Relaxed structures from a DFT study of a free-standing 0.66 nm thick (111) film of ZrN (Fm-3m); 5 atomic layers, both faces Zr-terminated

They can include metastable forms, forms that only their symmetry keeps from distorting, and reference structures, such as a clean host or a free molecule. Many lattices were held, and may come from another functional.

A film (2 N and 3 Zr atoms), relaxed in PBEsol:
5
Lattice="3.2402 0 0 1.6201 2.8061 0 0 0 20.3" pbc="T T F"
Zr 3.24 1.871 7.582
N 0 0 8.842
Zr 1.62 0.935 10.15
N 3.24 1.871 11.458
Zr 0 0 12.718

A film (2 N and 3 Zr atoms), relaxed in r2SCAN:
5
Lattice="3.2402 0 0 1.6201 2.8061 0 0 0 20.3" pbc="T T F"
Zr 3.24 1.871 7.514
N 0 0 8.855
Zr 1.62 0.935 10.15
N 3.24 1.871 11.445
Zr 0 0 12.786

A film (2 N and 3 Zr atoms, net moment 1.9 μB), relaxed in r2SCAN:
5
Lattice="3.2402 0 0 1.6201 2.8061 0 0 0 20.3" pbc="T T F"
Zr 3.24 1.871 7.529
N 0 0 8.839
Zr 1.62 0.935 10.15
N 3.24 1.871 11.461
Zr 0 0 12.771
